Relaxed structures from a DFT study of SiBr2Cl adsorbed on Si-terminated hexagonal MoSi2(10-11)

They can include metastable forms and reference structures, such as a clean host or a free molecule. Learned potentials proposed many of the starting structures, and made any amorphous part.

A slab (Br2ClMo18Si43), relaxed in rev-vdW-DF2 with the first 27 atoms held:
64
Lattice="10.3614 0 0 -1.1248 10.3002 0 0 0 22.5" pbc="T T F"
Si 4.466 0.665 6
Si 9.451 2.389 6.018
Si 7.545 4.098 6
Si 2.169 5.822 6.018
Si 0.262 7.532 6
Si 5.248 9.255 6.018
Si 1.502 1.751 6.596
Si 4.58 5.184 6.596
Si 7.659 8.617 6.596
Si 7.383 1.099 7.139
Mo 5.476 2.832 7.148
Si 0.1 4.532 7.139
Mo 8.555 6.265 7.148
Si 3.179 7.965 7.139
Mo 1.273 9.699 7.148
Mo 9.818 0.487 7.717
Mo 2.536 3.92 7.717
Mo 5.614 7.354 7.717
Si 3.408 1.566 8.296
Mo 8.417 3.292 8.287
Si 6.487 4.999 8.296
Mo 1.134 6.726 8.287
Si -0.796 8.433 8.296
Mo 4.213 10.159 8.287
Si 0.491 2.657 8.839
Si 3.57 6.09 8.839
Si 6.649 9.524 8.839
Si 1.38 0.364 9.398
Si 6.363 2.098 9.422
Si 4.467 3.797 9.364
Si 9.454 5.535 9.416
Si 7.558 7.238 9.357
Si 2.137 8.982 9.42
Si 4.526 8.341 10.01
Si 8.772 1.472 10.086
Si 1.495 4.904 10.071
Mo 2.342 2.553 10.476
Mo 5.434 5.992 10.478
Mo 8.515 9.398 10.539
Si 4.268 0.832 10.591
Si 7.35 4.248 10.557
Si 0.059 7.699 10.684
Mo 6.7 0.205 11.14
Mo 2.529 7.063 11.104
Mo 9.783 3.619 11.183
Mo 5.251 3.063 11.601
Mo 8.286 6.438 11.585
Mo 1.139 9.934 11.643
Si 6.304 8.12 11.739
Si 0.334 1.258 11.834
Si 3.367 4.712 11.845
Si 7.632 2.457 12.248
Si 3.537 9.226 12.197
Si 0.368 5.794 12.277
Si 8.701 0.171 12.813
Si 3.251 1.784 12.822
Si 1.475 3.428 12.84
Si 6.266 5.143 12.826
Si 4.521 6.857 12.842
Si 8.346 8.312 13.076
Br 0.45 9.042 14.217
Si 0.632 6.621 14.47
Br 2.518 6.397 15.662
Cl 9.468 6.231 15.819

A slab (Br2ClMo18Si43), relaxed in rev-vdW-DF2 with the first 27 atoms held:
64
Lattice="10.3614 0 0 -1.1248 10.3002 0 0 0 22.5" pbc="T T F"
Si 4.466 0.665 6
Si 9.451 2.389 6.018
Si 7.545 4.098 6
Si 2.169 5.822 6.018
Si 0.262 7.532 6
Si 5.248 9.255 6.018
Si 1.502 1.751 6.596
Si 4.58 5.184 6.596
Si 7.659 8.617 6.596
Si 7.383 1.099 7.139
Mo 5.476 2.832 7.148
Si 0.1 4.532 7.139
Mo 8.555 6.265 7.148
Si 3.179 7.965 7.139
Mo 1.273 9.699 7.148
Mo 9.818 0.487 7.717
Mo 2.536 3.92 7.717
Mo 5.614 7.354 7.717
Si 3.408 1.566 8.296
Mo 8.417 3.292 8.287
Si 6.487 4.999 8.296
Mo 1.134 6.726 8.287
Si -0.796 8.433 8.296
Mo 4.213 10.159 8.287
Si 0.491 2.657 8.839
Si 3.57 6.09 8.839
Si 6.649 9.524 8.839
Si 1.388 0.373 9.374
Si 6.361 2.088 9.426
Si 4.468 3.806 9.383
Si 9.452 5.542 9.427
Si 7.545 7.238 9.378
Si 2.161 8.98 9.422
Si 8.772 1.477 10.085
Si 1.485 4.904 10.075
Si 4.563 8.349 10.068
Mo 2.341 2.552 10.477
Si 7.377 4.245 10.526
Mo 5.409 5.982 10.541
Mo 8.505 9.426 10.476
Si 4.279 0.829 10.59
Si 0.064 7.707 10.581
Mo 2.473 7.065 11.137
Mo 6.708 0.19 11.185
Mo 9.792 3.623 11.188
Mo 5.267 3.035 11.618
Mo 8.354 6.48 11.614
Mo 1.06 9.919 11.607
Si 0.319 1.272 11.83
Si 3.366 4.691 11.829
Si 6.488 8.145 11.833
Si 7.68 2.387 12.235
Si 0.398 5.845 12.225
Si 3.445 9.256 12.251
Si 6.533 5.002 12.732
Si 4.479 6.98 12.732
Si 8.776 0.001 12.838
Si 3.224 1.722 12.82
Si 1.508 3.443 12.844
Si 9.401 8.607 12.828
Si 4.453 6.578 15.056
Br 2.532 7.51 15.73
Cl 4.465 4.64 15.761
Br 6.154 7.68 15.989

A slab (Br2ClMo18Si43), relaxed in rev-vdW-DF2 with the first 27 atoms held:
64
Lattice="10.3614 0 0 -1.1248 10.3002 0 0 0 22.5" pbc="T T F"
Si 4.466 0.665 6
Si 9.451 2.389 6.018
Si 7.545 4.098 6
Si 2.169 5.822 6.018
Si 0.262 7.532 6
Si 5.248 9.255 6.018
Si 1.502 1.751 6.596
Si 4.58 5.184 6.596
Si 7.659 8.617 6.596
Si 7.383 1.099 7.139
Mo 5.476 2.832 7.148
Si 0.1 4.532 7.139
Mo 8.555 6.265 7.148
Si 3.179 7.965 7.139
Mo 1.273 9.699 7.148
Mo 9.818 0.487 7.717
Mo 2.536 3.92 7.717
Mo 5.614 7.354 7.717
Si 3.408 1.566 8.296
Mo 8.417 3.292 8.287
Si 6.487 4.999 8.296
Mo 1.134 6.726 8.287
Si -0.796 8.433 8.296
Mo 4.213 10.159 8.287
Si 0.491 2.657 8.839
Si 3.57 6.09 8.839
Si 6.649 9.524 8.839
Si 1.389 0.372 9.373
Si 6.362 2.11 9.437
Si 4.47 3.807 9.37
Si 9.436 5.541 9.426
Si 7.545 7.234 9.376
Si 2.159 8.972 9.434
Si 8.766 1.481 10.092
Si 1.482 4.917 10.082
Si 4.562 8.352 10.088
Mo 2.338 2.56 10.474
Mo 5.422 5.995 10.462
Mo 8.497 9.419 10.468
Si 4.267 0.85 10.589
Si 7.349 4.242 10.632
Si 0.07 7.711 10.597
Mo 6.701 0.194 11.173
Mo 9.797 3.639 11.157
Mo 2.504 7.062 11.188
Mo 5.251 3.065 11.601
Mo 8.335 6.481 11.619
Mo 1.045 9.928 11.619
Si 0.301 1.288 11.831
Si 3.394 4.713 11.811
Si 6.472 8.141 11.838
Si 0.383 5.837 12.228
Si 3.453 9.303 12.235
Si 7.653 2.389 12.401
Si 3.237 1.744 12.84
Si 1.486 3.442 12.821
Si 6.269 5.168 12.804
Si 4.568 6.884 12.823
Si 9.375 8.602 12.832
Si 7.634 10.285 12.796
Si 7.915 2.452 14.786
Br 6.561 0.871 15.638
Br 9.977 2.095 15.611
Cl 7.328 4.24 15.677

A slab (Br2ClMo18Si43), relaxed in rev-vdW-DF2 with the first 27 atoms held:
64
Lattice="10.3614 0 0 -1.1248 10.3002 0 0 0 22.5" pbc="T T F"
Si 4.466 0.665 6
Si 9.451 2.389 6.018
Si 7.545 4.098 6
Si 2.169 5.822 6.018
Si 0.262 7.532 6
Si 5.248 9.255 6.018
Si 1.502 1.751 6.596
Si 4.58 5.184 6.596
Si 7.659 8.617 6.596
Si 7.383 1.099 7.139
Mo 5.476 2.832 7.148
Si 0.1 4.532 7.139
Mo 8.555 6.265 7.148
Si 3.179 7.965 7.139
Mo 1.273 9.699 7.148
Mo 9.818 0.487 7.717
Mo 2.536 3.92 7.717
Mo 5.614 7.354 7.717
Si 3.408 1.566 8.296
Mo 8.417 3.292 8.287
Si 6.487 4.999 8.296
Mo 1.134 6.726 8.287
Si -0.796 8.433 8.296
Mo 4.213 10.159 8.287
Si 0.491 2.657 8.839
Si 3.57 6.09 8.839
Si 6.649 9.524 8.839
Si 1.388 0.372 9.373
Si 6.361 2.089 9.426
Si 4.468 3.806 9.383
Si 9.452 5.542 9.428
Si 7.546 7.238 9.377
Si 2.161 8.979 9.423
Si 8.772 1.477 10.084
Si 1.486 4.905 10.076
Si 4.563 8.35 10.068
Mo 2.34 2.552 10.476
Si 7.376 4.246 10.529
Mo 5.41 5.983 10.539
Mo 8.505 9.426 10.476
Si 4.278 0.83 10.588
Si 0.065 7.707 10.582
Mo 2.477 7.063 11.146
Mo 6.707 0.192 11.183
Mo 9.791 3.624 11.187
Mo 5.266 3.035 11.618
Mo 8.354 6.479 11.614
Mo 1.059 9.919 11.606
Si 0.318 1.273 11.829
Si 3.367 4.69 11.83
Si 6.491 8.149 11.831
Si 7.679 2.388 12.235
Si 0.397 5.845 12.228
Si 3.444 9.261 12.249
Si 6.522 5.006 12.734
Si 4.493 6.984 12.73
Si 8.776 0.005 12.839
Si 3.223 1.721 12.819
Si 1.505 3.441 12.843
Si 9.399 8.606 12.828
Si 4.548 6.662 15.065
Br 2.773 7.832 15.775
Br 4.372 4.599 15.889
Cl 6.243 7.537 15.851

A slab (Br2ClMo18Si43), relaxed in rev-vdW-DF2 with the first 27 atoms held:
64
Lattice="10.3614 0 0 -1.1248 10.3002 0 0 0 22.5" pbc="T T F"
Si 4.466 0.665 6
Si 9.451 2.389 6.018
Si 7.545 4.098 6
Si 2.169 5.822 6.018
Si 0.262 7.532 6
Si 5.248 9.255 6.018
Si 1.502 1.751 6.596
Si 4.58 5.184 6.596
Si 7.659 8.617 6.596
Si 7.383 1.099 7.139
Mo 5.476 2.832 7.148
Si 0.1 4.532 7.139
Mo 8.555 6.265 7.148
Si 3.179 7.965 7.139
Mo 1.273 9.699 7.148
Mo 9.818 0.487 7.717
Mo 2.536 3.92 7.717
Mo 5.614 7.354 7.717
Si 3.408 1.566 8.296
Mo 8.417 3.292 8.287
Si 6.487 4.999 8.296
Mo 1.134 6.726 8.287
Si -0.796 8.433 8.296
Mo 4.213 10.159 8.287
Si 0.491 2.657 8.839
Si 3.57 6.09 8.839
Si 6.649 9.524 8.839
Si 1.387 0.367 9.376
Si 6.363 2.105 9.434
Si 4.468 3.806 9.373
Si 9.441 5.543 9.436
Si 7.548 7.241 9.37
Si 2.154 8.974 9.426
Si 8.766 1.485 10.087
Si 1.484 4.915 10.093
Si 4.561 8.351 10.082
Mo 2.34 2.552 10.468
Mo 5.417 5.993 10.475
Mo 8.5 9.428 10.461
Si 4.274 0.845 10.597
Si 7.346 4.284 10.588
Si 0.067 7.676 10.631
Mo 6.708 0.195 11.189
Mo 9.78 3.628 11.173
Mo 2.514 7.073 11.158
Mo 5.249 3.061 11.618
Mo 8.33 6.498 11.601
Mo 1.052 9.913 11.619
Si 0.313 1.274 11.838
Si 3.381 4.721 11.833
Si 6.472 8.146 11.811
Si 7.657 2.436 12.235
Si 3.462 9.272 12.227
Si 0.367 5.825 12.4
Si 8.775 0.014 12.824
Si 3.217 1.736 12.831
Si 1.476 3.418 12.795
Si 6.316 5.175 12.84
Si 4.567 6.874 12.82
Si 9.35 8.598 12.806
Si 0.665 5.89 14.78
Cl 2.58 5.544 15.506
Br 9.684 4.312 15.656
Br 0.062 7.83 15.763
